Relaxed point defects in NaScCu2Si2Se6 (C2)

Each is one defect in a periodic cell, named by the atoms that it adds and removes. Nearby atoms may have rearranged, and its site needn't be the most stable one. Unless it was free, the lattice is the bulk crystal's, which may come from another functional.

Se in place of one Sc atom (Cu8Na4Sc3Se25Si8, charge -3), relaxed in r2SCAN+rVV10:
48
Lattice="5.5528 -5.6627 -7.7193 5.5528 5.6627 -7.7193 7.5557 -5.6627 7.5583" pbc="T T T"
Se 11.172 -3.75 -9.63
Se 10.892 -0.206 -9.577
Se 7.846 1.856 -9.548
Se 7.492 -1.931 -9.275
Cu 8.862 -3.815 -9.068
Cu 15.182 -3.659 -9.069
Si 8.72 -0.13 -8.81
Sc 12.161 -1.861 -7.837
Si 12.128 -5.632 -6.682
Si 5.605 -5.462 -6.601
Cu 15.45 -3.859 -6.564
Si 8.779 0.032 -6.53
Cu 8.841 -3.677 -6.44
Cu 5.683 1.801 -6.397
Se 6.776 3.887 -6.178
Se 9.963 -5.754 -6.015
Se 13.126 -3.698 -6.015
Se 10.144 -1.734 -5.987
Se 9.882 1.993 -6.045
Se 16.609 -5.904 -5.914
Se 6.761 -0.114 -5.594
Se 6.685 -3.868 -5.486
Na 7.772 2.062 -3.999
Na 10.847 -3.561 -3.932
Na 4.403 -3.904 -3.811
Se 11.949 -5.716 -2.42
Se 8.496 -7.307 -2.057
Se 8.762 -0.134 -1.954
Se 5.372 -1.832 -1.873
Se 2.163 -0.175 -1.946
Se 11.945 -1.832 -1.794
Se 8.874 -3.74 -1.727
Cu 13.084 -3.872 -1.534
Cu 6.536 -3.863 -1.383
Si 10.016 -5.747 -1.314
Si 6.61 -0.028 -1.247
Se 11.554 -8.455 -0.229
Sc 3.283 -1.867 -0.103
Sc 9.89 -1.847 -0.081
Si 9.965 -5.73 1.01
Cu 6.652 -3.723 1.227
Se 7.757 -5.768 1.646
Se 10.9 -3.738 1.627
Se 7.839 -1.733 1.726
Se 11.005 -7.38 2.129
Na 8.954 -3.543 3.731
Se 6.46 -4.002 5.097
Si 7.545 -5.549 6.331

Se in place of one Sc atom (Cu8Na4Sc3Se25Si8, charge -2, atomic moments summing to 0.7 μB), relaxed in r2SCAN+rVV10:
48
Lattice="5.5528 -5.6627 -7.7193 5.5528 5.6627 -7.7193 7.5557 -5.6627 7.5583" pbc="T T T"
Se 11.236 -3.723 -9.683
Se 7.832 1.726 -9.567
Se 10.904 -0.234 -9.502
Cu 8.972 -4.145 -9.107
Cu 15.408 -3.742 -9.101
Se 7.654 -2.145 -8.881
Si 8.76 -0.177 -8.678
Sc 12.102 -1.861 -7.707
Si 12.092 -5.601 -6.773
Cu 8.694 -3.285 -6.777
Si 5.592 -5.509 -6.705
Cu 15.462 -3.836 -6.538
Si 8.814 0.128 -6.415
Cu 5.657 1.827 -6.372
Se 9.854 -5.522 -6.307
Se 6.798 3.906 -6.238
Se 16.611 -5.92 -5.964
Se 13.124 -3.727 -5.997
Se 10.166 -1.616 -5.791
Se 6.612 -3.82 -5.642
Se 6.787 -0.028 -5.494
Na 10.707 -3.724 -3.977
Na 7.787 2.24 -4.015
Na 4.439 -3.983 -3.796
Se 11.906 -5.789 -2.36
Se 2.096 -0.301 -2.149
Se 5.402 -1.815 -1.963
Se 8.819 -0.147 -2.006
Se 8.547 -7.408 -1.861
Se 11.903 -1.922 -1.835
Se 8.806 -3.774 -1.725
Cu 13.081 -3.938 -1.531
Cu 6.467 -3.846 -1.319
Si 6.658 -0.008 -1.331
Si 9.975 -5.722 -1.248
Se 11.652 -8.472 -0.16
Sc 3.287 -1.853 -0.24
Sc 9.861 -1.879 -0.085
Si 9.931 -5.698 1.073
Cu 6.659 -3.744 1.294
Se 7.747 -5.773 1.737
Se 10.876 -3.72 1.69
Se 4.337 -3.531 1.656
Se 7.776 -1.704 1.705
Se 11.012 -7.398 2.117
Na 8.993 -3.26 3.864
Se 6.47 -4.018 5.055
Si 7.517 -5.647 6.227

Se in place of one Cu atom (Cu7Na4Sc4Se25Si8, charge +3), relaxed in r2SCAN+rVV10:
48
Lattice="5.5528 -5.6627 -7.7193 5.5528 5.6627 -7.7193 7.5557 -5.6627 7.5583" pbc="T T T"
Si 11.032 0.109 -14.274
Se 11.113 -3.681 -9.593
Se 7.571 -1.726 -9.595
Se 10.991 -0.099 -9.57
Se 7.859 2.001 -9.424
Cu 15.322 -3.779 -9.167
Cu 8.815 -3.646 -8.98
Si 8.822 0.013 -8.856
Sc 12.115 -1.901 -7.767
Si 12.177 -5.709 -6.655
Si 8.847 -0.115 -6.578
Se 5.615 1.841 -6.647
Cu 15.433 -3.819 -6.546
Cu 8.756 -4.147 -6.417
Se 9.962 -2.026 -6.054
Se 16.482 -5.852 -5.951
Se 13.142 -3.763 -5.984
Se 6.877 4.088 -5.852
Se 6.52 -3.656 -5.83
Se 6.651 -0.376 -5.781
Se 9.777 1.818 -5.836
Se 10.105 -5.967 -5.73
Na 11.039 -3.68 -3.958
Na 7.663 2.011 -3.874
Na 4.319 -3.725 -3.833
Se 8.666 -0.122 -2.056
Se 12.078 -9.399 -2.033
Se 11.977 -5.801 -1.977
Se 8.854 -3.687 -1.978
Se 11.931 -1.752 -1.952
Se 8.58 -7.44 -1.885
Se 5.301 -1.76 -1.887
Se 2.224 -0.064 -1.739
Cu 13.07 -3.768 -1.423
Cu 6.547 -3.719 -1.399
Si 9.803 -5.623 -1.3
Si 6.536 0.028 -1.224
Sc 13.082 -7.649 -0.267
Sc 9.805 -1.758 -0.257
Sc 3.425 -1.844 0.033
Si 9.801 -5.752 0.994
Cu 6.483 -3.902 1.2
Se 11.091 -7.495 1.606
Se 7.811 -1.951 1.553
Se 10.81 -3.734 1.679
Se 7.714 -5.838 1.867
Na 8.644 -3.682 3.769
Si 7.596 -5.609 6.439

Se in place of one Cu atom (Cu7Na4Sc4Se25Si8, charge -1), loosely relaxed in r2SCAN+rVV10:
48
Lattice="5.5528 -5.6627 -7.7193 5.5528 5.6627 -7.7193 7.5557 -5.6627 7.5583" pbc="T T T"
Si 11.159 0.046 -14.216
Se 11.08 -3.75 -9.693
Se 10.958 -0.15 -9.732
Se 7.808 1.954 -9.478
Se 7.553 -1.767 -9.412
Cu 15.316 -3.752 -9.214
Cu 8.783 -3.762 -9.047
Si 8.842 0.025 -8.881
Sc 12.18 -1.926 -7.969
Sc 5.536 -1.491 -7.505
Si 12.101 -5.624 -6.702
Cu 15.455 -3.932 -6.599
Si 9.088 -0.032 -6.608
Cu 8.768 -3.814 -6.406
Se 5.422 0.951 -6.238
Se 13.164 -3.718 -6.101
Se 10.225 -1.937 -6.147
Se 16.557 -5.893 -5.927
Se 9.99 -5.78 -5.887
Se 6.472 -3.613 -5.868
Se 9.881 1.971 -5.918
Se 6.942 4.054 -5.85
Se 7.209 -0.566 -5.465
Na 7.542 1.989 -4.043
Na 4.298 -3.684 -3.88
Na 11.143 -3.577 -3.935
Se 11.959 -5.809 -2.167
Se 8.597 -7.423 -2.061
Se 8.856 -3.684 -2.004
Se 8.696 -0.133 -1.993
Se 5.286 -1.808 -1.853
Se 2.118 -0.115 -1.873
Se 12.098 -9.32 -1.818
Se 11.981 -1.875 -1.748
Cu 6.543 -3.791 -1.5
Si 9.848 -5.641 -1.368
Si 6.535 -0.005 -1.266
Cu 13.136 -3.968 -0.97
Sc 9.814 -1.829 -0.154
Sc 3.241 -1.812 0.012
Si 9.717 -5.678 0.93
Cu 6.6 -3.724 1.132
Se 10.913 -7.505 1.612
Se 7.569 -5.834 1.62
Se 10.491 -3.684 1.685
Se 7.786 -1.75 1.661
Na 8.479 -3.67 3.786
Si 7.541 -5.614 6.512

Se in place of one Cu atom (Cu7Na4Sc4Se25Si8, charge -3), loosely relaxed in r2SCAN+rVV10:
48
Lattice="5.5528 -5.6627 -7.7193 5.5528 5.6627 -7.7193 7.5557 -5.6627 7.5583" pbc="T T T"
Si 11.26 -0.431 -14.176
Se 7.892 1.927 -9.711
Se 11.087 -3.838 -9.628
Se 7.579 -1.787 -9.614
Se 10.961 -0.222 -9.645
Cu 15.328 -3.937 -9.192
Cu 8.752 -3.768 -9.069
Si 8.793 0.033 -8.942
Sc 12.106 -1.967 -7.885
Sc 5.578 -1.821 -7.717
Se 6.081 2.827 -6.924
Si 12.196 -5.691 -6.715
Cu 15.563 -3.913 -6.55
Si 8.792 -0.074 -6.64
Cu 8.737 -3.819 -6.45
Se 13.228 -3.771 -6.083
Se 6.409 -3.684 -6.135
Se 10.086 -1.897 -6.125
Se 16.574 -5.97 -5.977
Se 10.092 -5.758 -5.882
Se 6.729 -0.327 -5.827
Se 9.772 1.84 -5.845
Se 7.35 -6.512 -4.937
Na 7.162 2.069 -4.28
Na 11.031 -3.738 -4.007
Na 4.565 -3.704 -3.919
Se 11.776 -1.615 -2.192
Se 11.966 -5.774 -2.033
Se 8.843 -3.783 -1.956
Se 8.678 -0.292 -2.031
Se 8.634 -7.567 -1.902
Se 12.119 -9.404 -1.824
Se 2.159 -0.187 -1.786
Se 5.206 -1.911 -1.656
Cu 6.531 -3.852 -1.407
Cu 12.883 -3.641 -1.439
Si 9.824 -5.722 -1.271
Si 6.544 -0.124 -1.256
Sc 9.959 -1.986 -0.137
Sc 2.961 -1.877 0.372
Si 9.76 -5.705 1.017
Cu 6.511 -3.802 1.217
Se 11.044 -7.489 1.634
Se 7.832 -1.863 1.624
Se 7.577 -5.895 1.672
Se 10.649 -3.828 1.797
Na 8.533 -3.829 3.751
Si 7.568 -5.707 6.55

Se in place of one Cu atom (Cu7Na4Sc4Se25Si8, charge -2, atomic moments summing to 0.7 μB), relaxed in r2SCAN+rVV10:
48
Lattice="5.5528 -5.6627 -7.7193 5.5528 5.6627 -7.7193 7.5557 -5.6627 7.5583" pbc="T T T"
Si 11.225 -0.256 -14.192
Se 10.959 -0.201 -9.665
Se 7.882 1.92 -9.677
Se 11.067 -3.817 -9.616
Se 7.57 -1.794 -9.613
Cu 15.327 -3.926 -9.196
Cu 8.736 -3.775 -9.057
Si 8.802 0.003 -8.935
Sc 12.106 -1.945 -7.883
Se 6.172 2.891 -6.961
Si 12.171 -5.67 -6.682
Cu 15.538 -3.902 -6.564
Si 8.79 -0.083 -6.64
Cu 8.756 -3.832 -6.416
Se 13.207 -3.75 -6.068
Se 6.43 -3.666 -6.074
Se 10.085 -1.893 -6.108
Se 16.563 -5.944 -5.966
Se 10.064 -5.77 -5.853
Se 6.703 -0.319 -5.877
Se 9.778 1.828 -5.858
Se 7.255 -6.65 -5.008
Na 7.276 1.928 -4.193
Na 11.025 -3.694 -4.011
Na 4.514 -3.666 -3.912
Se 11.958 -5.804 -2.051
Se 8.834 -3.775 -1.972
Se 11.789 -1.721 -2.049
Se 8.646 -0.273 -2.017
Se 12.116 -9.436 -1.875
Se 8.618 -7.564 -1.921
Se 2.157 -0.194 -1.808
Se 5.205 -1.898 -1.654
Cu 13.041 -3.735 -1.481
Cu 6.532 -3.839 -1.396
Si 9.809 -5.72 -1.294
Si 6.516 -0.098 -1.228
Sc 13.118 -7.508 -0.183
Sc 9.851 -1.962 -0.1
Sc 3.036 -1.878 0.311
Si 9.763 -5.694 0.991
Cu 6.524 -3.803 1.233
Se 11.038 -7.483 1.607
Se 7.594 -5.885 1.685
Se 10.694 -3.809 1.718
Se 7.797 -1.841 1.682
Na 8.609 -3.829 3.73
Si 7.573 -5.717 6.522

Se in place of one Si atom (Cu8Na4Sc4Se25Si7, charge +2), relaxed in r2SCAN+rVV10:
48
Lattice="5.5528 -5.6627 -7.7193 5.5528 5.6627 -7.7193 7.5557 -5.6627 7.5583" pbc="T T T"
Se 11.095 -0.09 -14.122
Se 10.972 -0.135 -9.708
Se 11.112 -3.7 -9.637
Se 7.576 -1.768 -9.572
Se 7.855 1.959 -9.616
Cu 15.327 -3.773 -9.115
Cu 8.812 -3.718 -9.063
Si 8.829 0.02 -8.946
Sc 12.13 -1.85 -7.89
Si 12.092 -5.6 -6.664
Si 8.863 -0.024 -6.654
Cu 15.373 -3.824 -6.475
Cu 8.848 -3.754 -6.418
Cu 5.588 1.681 -6.365
Se 6.977 3.536 -6.063
Se 13.068 -3.653 -6.002
Se 10.126 -1.805 -6.036
Se 9.818 1.956 -5.963
Se 16.227 -5.89 -5.948
Se 9.949 -5.806 -5.916
Se 6.601 -3.588 -5.895
Se 6.766 -0.303 -5.768
Na 4.382 -3.703 -3.904
Na 10.984 -3.641 -3.936
Na 7.731 1.883 -3.846
Se 11.968 -5.813 -2.069
Se 8.608 -7.457 -1.957
Se 8.81 -3.737 -1.982
Se 5.366 -1.743 -1.977
Se 8.722 -0.15 -1.961
Se 12.109 -9.419 -1.822
Se 11.895 -1.835 -1.759
Se 2.14 -0.11 -1.75
Cu 13.127 -3.851 -1.452
Cu 6.487 -3.755 -1.439
Si 9.82 -5.662 -1.292
Si 6.572 0.04 -1.234
Sc 13.103 -7.443 -0.216
Sc 9.713 -1.958 -0.156
Sc 3.434 -1.897 -0.159
Si 9.809 -5.673 0.992
Cu 6.637 -3.711 1.178
Se 11.041 -7.486 1.609
Se 7.652 -5.79 1.736
Se 10.823 -3.76 1.678
Se 7.794 -1.708 1.785
Na 8.694 -3.76 3.745
Si 7.548 -5.68 6.476

Se in place of one Si atom (Cu8Na4Sc4Se25Si7, charge -2), relaxed in r2SCAN+rVV10:
48
Lattice="5.5528 -5.6627 -7.7193 5.5528 5.6627 -7.7193 7.5557 -5.6627 7.5583" pbc="T T T"
Se 7.999 1.921 -9.937
Se 11.147 -3.69 -9.583
Se 11.006 -0.183 -9.553
Se 7.586 -1.772 -9.453
Cu 8.821 -3.779 -9.14
Si 8.81 0.071 -8.927
Cu 15.454 -4.249 -8.677
Sc 12.114 -1.879 -7.684
Sc 5.581 -1.914 -7.533
Si 12.061 -5.669 -6.712
Se 6.557 2.74 -6.654
Se 6.456 -6.015 -6.558
Se 16.23 -5.407 -6.6
Si 8.785 0.163 -6.619
Cu 9.047 -3.516 -6.53
Cu 15.103 -3.364 -6.348
Se 9.87 -5.699 -6.075
Se 9.854 2.079 -6.006
Se 6.78 -3.494 -5.923
Se 10.134 -1.551 -5.92
Se 12.86 -3.722 -5.824
Se 6.732 -0.277 -5.692
Na 4.578 -4.131 -4.202
Na 7.7 2.166 -3.952
Na 10.792 -3.654 -3.873
Se 8.623 -0.215 -2.214
Se 2.163 -0.104 -2.126
Se 8.813 -3.825 -1.861
Se 5.253 -1.803 -1.878
Se 11.923 -1.69 -1.938
Se 12.198 -9.397 -1.762
Se 12.035 -5.67 -1.671
Se 8.786 -7.68 -1.564
Cu 6.493 -3.752 -1.405
Cu 13.379 -3.493 -1.42
Si 6.548 -0.031 -1.293
Si 9.812 -5.698 -1.042
Sc 9.81 -1.692 -0.172
Sc 3.05 -1.79 -0.101
Cu 12.588 -4.766 0.558
Si 9.807 -5.568 1.234
Cu 6.581 -3.837 1.249
Se 7.728 -1.807 1.642
Se 10.766 -3.595 1.763
Se 11.078 -7.32 1.932
Se 7.647 -5.822 1.914
Na 8.568 -3.572 3.769
Si 7.711 -5.66 6.527

Se in place of one Si atom (Cu8Na4Sc4Se25Si7, charge +1, atomic moments summing to 0.8 μB), loosely relaxed in r2SCAN+rVV10:
48
Lattice="5.5528 -5.6627 -7.7193 5.5528 5.6627 -7.7193 7.5557 -5.6627 7.5583" pbc="T T T"
Se 11.184 -0.065 -13.926
Se 10.986 -0.136 -9.792
Se 7.876 1.984 -9.756
Se 11.127 -3.742 -9.744
Se 7.563 -1.732 -9.688
Cu 15.266 -3.722 -9.105
Si 8.822 0.047 -9.056
Cu 8.852 -3.596 -9.024
Sc 12.181 -1.897 -8.034
Sc 5.611 -1.717 -7.782
Si 8.93 -0.058 -6.756
Si 12.033 -5.657 -6.664
Cu 15.365 -3.836 -6.493
Se 6.624 3.069 -6.455
Cu 8.803 -3.881 -6.423
Se 10.128 -1.921 -6.267
Cu 5.288 1.113 -6.339
Se 13.048 -3.69 -6.086
Se 9.948 1.832 -5.989
Se 16.33 -5.854 -5.887
Se 6.591 -3.393 -5.881
Se 9.916 -5.891 -5.832
Se 6.907 -0.439 -5.711
Na 4.442 -3.598 -3.955
Na 7.759 2.001 -4.012
Na 11.095 -3.474 -3.935
Se 8.701 -7.362 -2.077
Se 8.863 -3.648 -1.977
Se 12.083 -5.527 -1.866
Se 5.31 -1.792 -1.896
Se 8.691 -0.119 -1.932
Se 11.894 -1.653 -1.753
Se 12.093 -9.355 -1.707
Cu 6.542 -3.779 -1.497
Se 2.165 -0.02 -1.521
Si 9.866 -5.567 -1.279
Si 6.524 0.008 -1.238
Cu 13.277 -3.52 -1.042
Sc 9.75 -1.872 -0.099
Sc 3.338 -2.032 -0.049
Si 9.748 -5.679 0.998
Cu 6.708 -3.744 1.126
Se 11.028 -7.476 1.543
Se 7.596 -5.874 1.668
Se 10.685 -3.778 1.792
Se 7.787 -1.735 1.769
Na 8.53 -3.93 3.811
Si 7.564 -5.576 6.704

Se in place of one Si atom (Cu8Na4Sc4Se25Si7, charge -1, atomic moments summing to 0.8 μB), relaxed in r2SCAN+rVV10:
48
Lattice="5.5528 -5.6627 -7.7193 5.5528 5.6627 -7.7193 7.5557 -5.6627 7.5583" pbc="T T T"
Se 7.987 1.915 -9.948
Se 11.152 -3.682 -9.611
Se 10.999 -0.178 -9.572
Se 7.593 -1.786 -9.44
Cu 8.835 -3.788 -9.134
Si 8.807 0.069 -8.931
Cu 15.506 -4.304 -8.655
Sc 12.086 -1.868 -7.704
Sc 5.611 -1.892 -7.517
Cu 5.058 0.907 -6.966
Si 12.045 -5.641 -6.731
Se 16.144 -5.457 -6.569
Si 8.8 0.182 -6.624
Se 6.572 2.754 -6.635
Se 6.387 -5.994 -6.542
Cu 9.035 -3.483 -6.533
Cu 15.128 -3.375 -6.337
Se 9.853 -5.677 -6.106
Se 9.87 2.116 -6.039
Se 6.77 -3.485 -5.897
Se 10.14 -1.528 -5.912
Se 12.859 -3.701 -5.839
Se 6.757 -0.269 -5.672
Na 4.586 -4.121 -4.18
Na 10.797 -3.67 -3.887
Na 7.727 2.199 -3.948
Se 8.62 -0.234 -2.214
Se 2.159 -0.102 -2.135
Se 8.805 -3.876 -1.888
Se 5.252 -1.8 -1.893
Se 11.91 -1.699 -1.92
Se 12.19 -9.409 -1.712
Se 12.05 -5.67 -1.652
Se 8.809 -7.72 -1.532
Cu 6.49 -3.746 -1.418
Cu 13.39 -3.477 -1.398
Si 6.539 -0.023 -1.309
Si 9.829 -5.73 -1.034
Sc 9.745 -1.802 -0.232
Sc 3.052 -1.788 -0.139
Si 9.798 -5.575 1.237
Cu 6.613 -3.811 1.227
Se 10.76 -3.593 1.742
Se 7.735 -1.766 1.66
Se 11.086 -7.314 1.939
Se 7.641 -5.818 1.914
Na 8.564 -3.563 3.776
Si 7.72 -5.676 6.521

One Na vacancy (Cu18Na8Sc9Se54Si18, charge -1), relaxed in r2SCAN+rVV10:
107
Lattice="2.2757 11.3253 -7.679 -4.2786 -11.3253 -7.5986 -12.1071 5.6627 7.7998" pbc="T T T"
Si -2.02 0.02 -14.063
Se -2.257 3.869 -9.559
Se -2.112 -0.185 -9.524
Se -5.218 1.952 -9.541
Se -5.422 5.51 -9.496
Se -5.507 -1.807 -9.381
Se -8.773 3.83 -9.288
Cu -1.07 1.883 -9.094
Cu -4.305 -3.793 -8.917
Cu -7.491 1.856 -8.897
Si -4.263 0.026 -8.819
Si -1.032 5.629 -8.815
Si -7.555 5.661 -8.708
Sc -4.262 3.754 -7.72
Sc -7.534 -1.89 -7.568
Sc -0.988 9.44 -7.615
Sc -4.288 -7.577 -7.473
Sc -10.835 3.781 -7.498
Si -4.281 0.009 -6.529
Si -1.011 5.643 -6.532
Si -7.52 -5.701 -6.381
Si -10.83 -0.006 -6.378
Cu -0.978 1.844 -6.426
Si -7.548 5.653 -6.426
Cu -4.26 -3.811 -6.28
Cu -7.536 1.86 -6.261
Cu -4.259 7.515 -6.297
Cu -10.887 7.511 -6.179
Se -3.058 -1.805 -5.887
Se -3.288 1.947 -5.856
Se -6.302 3.838 -5.857
Se 0.225 3.831 -5.918
Se -9.599 -1.823 -5.781
Se -3.16 5.48 -5.792
Se -0.019 7.575 -5.828
Se -3.053 9.503 -5.838
Se 0.113 11.133 -5.753
Se -3.135 -5.816 -5.7
Se -6.567 -3.722 -5.737
Se -6.415 -0.158 -5.735
Se -9.846 1.933 -5.69
Se -12.884 3.845 -5.712
Se -9.699 5.506 -5.668
Se -6.57 7.601 -5.746
Se -6.297 -7.462 -5.638
Se -13.161 7.604 -5.538
Na -2.15 -3.665 -3.798
Na -5.376 1.979 -3.771
Na -2.126 7.595 -3.799
Na -5.4 13.311 -3.757
Na -8.695 -3.687 -3.726
Na -11.979 1.981 -3.681
Na -8.7 7.625 -3.723
Se -4.259 -3.721 -1.776
Se -4.401 -0.165 -1.803
Se -7.682 5.5 -1.765
Se -1.109 5.484 -1.798
Se -4.245 7.583 -1.761
Se -4.39 11.175 -1.809
Se -10.817 -3.721 -1.699
Se -7.785 -1.812 -1.669
Se -1.214 -1.806 -1.721
Se -10.975 -0.168 -1.73
Se -14.1 1.931 -1.669
Se -7.53 1.94 -1.736
Se -0.984 1.949 -1.748
Se -4.493 3.837 -1.684
Se -10.824 7.602 -1.711
Se -7.765 9.511 -1.68
Se -10.966 11.158 -1.738
Se -7.535 13.267 -1.735
Se -11.046 3.84 -1.632
Se -14.366 -1.823 -1.541
Cu -6.569 -3.81 -1.258
Cu -9.843 1.844 -1.198
Cu -3.295 1.845 -1.177
Cu -6.561 7.516 -1.236
Cu -9.851 13.171 -1.194
Cu -13.126 -3.798 -1.134
Si -6.547 -0.002 -1.056
Si -3.258 5.648 -1.065
Si -6.54 11.328 -1.062
Si -13.125 -0.008 -0.97
Si -9.834 5.665 -1.021
Sc -9.837 -1.878 0.121
Sc -13.119 3.788 0.131
Sc -6.547 3.782 0.098
Sc -9.826 9.447 0.099
Si -6.544 -0.003 1.227
Si -13.109 0.003 1.312
Si -9.833 5.662 1.261
Cu -9.819 1.856 1.441
Cu -6.534 7.507 1.399
Cu -9.813 13.182 1.441
Cu -3.202 1.877 1.492
Se -11.894 -1.832 1.9
Se -5.554 1.937 1.909
Se -8.605 3.847 1.873
Se -5.414 5.492 1.939
Se -8.847 7.605 1.936
Se -8.698 -0.162 1.972
Se -12.128 1.944 1.98
Se -11.98 5.497 2.005
Se -8.7 11.156 1.972
Na -10.991 7.639 3.976
Se -9.961 5.507 5.943
Si -12.101 5.671 6.725

One Cu vacancy (Cu17Na9Sc9Se54Si18, charge -1), relaxed in r2SCAN+rVV10:
107
Lattice="2.2757 11.3253 -7.679 -4.2786 -11.3253 -7.5986 -12.1071 5.6627 7.7998" pbc="T T T"
Si -2.002 0.008 -14.144
Na -3.152 1.978 -11.44
Se -2.135 -0.161 -9.5
Se -5.271 1.954 -9.419
Se -2.236 3.858 -9.394
Se -5.411 5.497 -9.446
Se -5.517 -1.801 -9.343
Se -8.789 3.852 -9.311
Cu -4.309 -3.794 -8.951
Cu -1.033 1.861 -8.955
Cu -7.58 1.858 -8.871
Si -1.007 5.669 -8.783
Si -4.282 0.009 -8.733
Si -7.56 5.667 -8.702
Sc -4.251 -7.494 -7.552
Sc -4.278 3.767 -7.595
Sc -0.994 9.446 -7.648
Sc -7.509 -1.947 -7.489
Sc -10.835 3.774 -7.518
Si -4.237 -0.013 -6.453
Si -1.003 5.664 -6.502
Si -7.556 -5.627 -6.399
Si -10.831 -0.008 -6.374
Si -7.558 5.66 -6.419
Cu -0.977 1.853 -6.316
Cu -4.262 7.518 -6.283
Cu -7.537 1.845 -6.236
Cu -10.819 7.504 -6.199
Se -3.106 -1.862 -5.927
Se 0.229 3.852 -5.893
Se -3.05 9.508 -5.857
Se -6.345 -7.481 -5.813
Se -3.158 -5.786 -5.796
Se -9.608 -1.817 -5.751
Se -3.286 1.964 -5.779
Se -6.333 3.845 -5.81
Se -0.016 7.609 -5.826
Se 0.129 11.155 -5.789
Se -6.528 -3.75 -5.732
Se -6.401 -0.157 -5.695
Se -9.85 1.941 -5.695
Se -12.894 3.841 -5.743
Se -9.703 5.482 -5.658
Se -3.149 5.5 -5.743
Se -6.569 7.602 -5.739
Se -13.125 7.606 -5.645
Na -2.258 -3.692 -3.882
Na -5.413 1.97 -3.759
Na -2.135 7.641 -3.787
Na -5.417 13.28 -3.752
Na -8.66 -3.705 -3.743
Na -11.984 1.98 -3.675
Na -8.703 7.625 -3.715
Se -4.277 -3.713 -1.77
Se -1.241 -1.806 -1.783
Se -4.409 -0.158 -1.809
Se -0.986 1.962 -1.808
Se -7.696 5.5 -1.764
Se -1.135 5.5 -1.844
Se -4.267 7.615 -1.775
Se -4.398 11.15 -1.783
Se -10.817 -3.72 -1.714
Se -7.785 -1.806 -1.681
Se -10.964 -0.165 -1.731
Se -14.099 1.942 -1.659
Se -7.548 1.947 -1.739
Se -4.511 3.859 -1.707
Se -10.826 7.607 -1.693
Se -7.784 9.515 -1.671
Se -10.97 11.163 -1.743
Se -7.544 13.267 -1.737
Se -14.341 -1.815 -1.603
Se -11.078 3.85 -1.616
Cu -3.296 1.867 -1.278
Cu -13.13 -3.803 -1.158
Cu -6.588 -3.801 -1.236
Cu -9.86 1.862 -1.193
Cu -6.576 7.52 -1.23
Cu -9.867 13.19 -1.23
Si -6.559 0.007 -1.062
Si -3.277 5.674 -1.083
Si -6.546 11.325 -1.056
Si -13.116 0 -0.973
Si -9.847 5.657 -1.012
Sc -9.836 -1.884 0.112
Sc -6.549 3.782 0.084
Sc -9.833 9.441 0.117
Sc -13.16 3.766 0.203
Si -6.56 -0.002 1.221
Si -13.142 -0.033 1.308
Si -9.844 5.658 1.271
Cu -9.829 1.848 1.443
Cu -3.264 1.854 1.355
Cu -6.541 7.518 1.408
Cu -9.819 13.172 1.414
Se -11.865 -1.84 1.894
Se -5.573 1.937 1.905
Se -8.61 3.839 1.868
Se -5.445 5.484 1.929
Se -8.854 7.605 1.943
Se -8.705 -0.173 1.977
Se -12.132 1.913 1.987
Se -11.985 5.491 2.036
Se -8.704 11.157 1.974
Na -10.981 7.634 3.969
Se -9.967 5.498 5.917
Si -12.125 5.672 6.651
